Relaxed surfaces of La6Rh5 (P-31m)

Miller indices refer to the conventional cell with roughly a = 7.3 Å, c = 5.8 Å. A slab's termination, or an adsorbate's site, needn't be the most stable one. Unless it was free, the lattice is the bulk crystal's, which may come from another functional.

A (0001) slab (12 La and 10 Rh atoms), relaxed in LDA:
22
Lattice="7.3914 0 0 -3.6957 6.4011 0 0 0 27.3319" pbc="T T F"
Rh 3.696 2.134 8.203
La 2.488 0.031 9.252
La 6.12 2.139 9.252
La 2.479 4.231 9.252
Rh 0 0 10.572
Rh 0 4.267 10.639
Rh 3.696 2.134 10.912
La 1.19 2.139 12.173
La -2.438 4.301 12.173
La 1.248 6.362 12.173
Rh 0 4.267 13.607
Rh 3.696 2.134 13.725
La 2.448 0.039 15.158
La 6.134 2.1 15.158
La 2.505 4.262 15.158
Rh 0 4.267 16.42
Rh 3.696 2.134 16.692
Rh 0 0 16.76
La 1.217 2.17 18.08
La -2.424 4.262 18.08
La 1.208 6.37 18.08
Rh 0 4.267 19.128

A (0001) slab (12 La and 10 Rh atoms), relaxed in LDA with the first 11 atoms held:
22
Lattice="7.3914 0 0 -3.6957 6.4011 0 0 0 25.8485" pbc="T T F"
La 4.929 0 10.699
La 1.231 2.133 10.699
La -2.464 4.268 10.699
Rh 3.696 2.134 12.183
Rh 0 4.267 12.183
La 2.463 0 13.666
La -1.231 2.133 13.666
La 2.464 4.268 13.666
Rh 0 0 15.105
Rh 3.696 2.134 15.105
Rh 0 4.267 15.105
La 2.476 0 7.854
La -1.238 2.144 7.854
La 2.458 4.257 7.854
Rh 0 0 9.13
Rh 3.696 2.134 9.203
Rh 0 4.267 9.203
La 4.925 0 16.713
La 1.233 2.136 16.713
La -2.463 4.266 16.713
Rh 3.696 2.134 17.746
Rh 0 4.267 17.746

A (11-20) slab (18 La and 15 Rh atoms), relaxed in LDA:
33
Lattice="5.8459 0 0 0 12.8022 0 0 0 25.4975" pbc="T T F"
La 1.546 2.257 8.025
La 1.406 6.401 7.953
La 1.546 10.546 8.025
Rh 2.723 0 9.048
Rh 5.84 4.248 9.019
Rh 2.985 4.266 9.017
Rh 2.985 8.537 9.017
Rh 5.84 8.554 9.019
La 4.356 2.139 10.314
La 4.353 6.401 10.308
La 4.356 10.663 10.314
La 1.475 0 11.509
La 1.482 4.274 11.496
La 1.482 8.528 11.496
Rh 0 2.143 12.749
Rh 2.923 2.148 12.749
Rh 2.923 6.401 12.749
Rh 0 10.659 12.749
Rh 2.923 10.654 12.749
La 4.371 0 13.989
La 4.364 4.274 14.002
La 4.364 8.528 14.002
La 1.49 2.139 15.184
La 1.493 6.401 15.19
La 1.49 10.663 15.184
Rh 3.123 0 16.449
Rh 0.006 4.248 16.479
Rh 2.861 4.266 16.48
Rh 2.861 8.537 16.48
Rh 0.006 8.554 16.479
La 4.3 2.257 17.472
La 4.44 6.401 17.545
La 4.3 10.546 17.472

A (11-21) slab (24 La and 20 Rh atoms), relaxed in LDA:
44
Lattice="9.4238 0 0 0.7278 9.3956 0 0 0 28.1352" pbc="T T F"
Rh 6.681 0.215 8.508
La 8.267 1.939 8.871
La 2.915 8.364 9.021
La 5.654 5.308 9.148
Rh 5.495 7.993 9.434
Rh 1.649 1.497 9.552
Rh 8.311 4.735 9.556
La 1.635 4.429 9.701
La 4.541 1.575 9.754
La 8.553 7.574 9.817
Rh 3.555 6.277 10.812
Rh 6.429 3.193 10.96
La 5.504 8.02 12.188
La 1.784 1.704 12.255
La 8.328 4.855 12.305
Rh 1.76 4.59 12.484
Rh 8.372 7.715 12.531
Rh 4.676 1.478 12.556
La 7.488 1.164 12.693
La 4.542 4.297 12.766
La 1.773 7.413 12.764
Rh 9.389 2.902 14.076
Rh 3.662 9.176 14.06
La 4.834 1.519 15.442
La 1.854 4.665 15.371
La 8.508 7.781 15.369
Rh 7.647 1.205 15.579
Rh 4.679 4.364 15.604
Rh 1.866 7.488 15.651
La 4.722 7.224 15.831
La 1.114 0.979 15.881
La 7.546 4.059 15.948
Rh 6.622 8.886 17.175
Rh 9.495 5.801 17.324
La 4.497 4.504 18.318
La 7.781 1.107 18.381
La 1.992 7.65 18.434
Rh 1.25 1.186 18.583
Rh 4.739 7.344 18.579
Rh 7.555 4.085 18.701
La 7.396 6.771 18.987
La 0.711 3.715 19.114
La 4.055 0.744 19.265
Rh 5.641 2.468 19.627

A (10-10) slab (24 La and 20 Rh atoms), relaxed in LDA:
44
Lattice="5.8459 0 0 0 14.7827 0 0 0 28.4422" pbc="T T F"
La 1.635 4.946 8.079
La 4.211 9.836 8.079
Rh 2.923 7.391 8.155
Rh 0.04 3.723 9.856
Rh 3.043 3.671 9.887
Rh 2.803 11.111 9.887
Rh 5.806 11.06 9.856
La 1.444 1.376 9.964
La 4.402 13.407 9.964
La 4.396 6.199 10.055
La 1.45 8.584 10.055
Rh 0 0 11.991
Rh 2.923 0 11.98
La 4.364 2.455 12.066
La 1.501 4.894 12.079
La 4.345 9.889 12.079
La 1.482 12.328 12.066
Rh 0 7.391 12.172
Rh 2.923 7.391 12.19
La 1.491 1.187 14.221
Rh 2.905 3.622 14.221
La 4.365 6.097 14.221
La 1.481 8.686 14.221
Rh 2.941 11.161 14.221
La 4.355 13.596 14.221
Rh 0 7.391 16.271
Rh 2.923 7.391 16.253
La 4.364 2.455 16.377
La 1.501 4.894 16.363
La 4.345 9.889 16.363
La 1.482 12.328 16.377
Rh 0 0 16.451
Rh 2.923 0 16.462
La 4.396 6.199 18.387
La 1.45 8.584 18.387
La 1.444 1.376 18.479
La 4.402 13.407 18.479
Rh 0.04 3.723 18.586
Rh 3.043 3.671 18.555
Rh 2.803 11.111 18.555
Rh 5.806 11.06 18.586
Rh 2.923 7.391 20.287
La 1.635 4.946 20.363
La 4.211 9.836 20.363
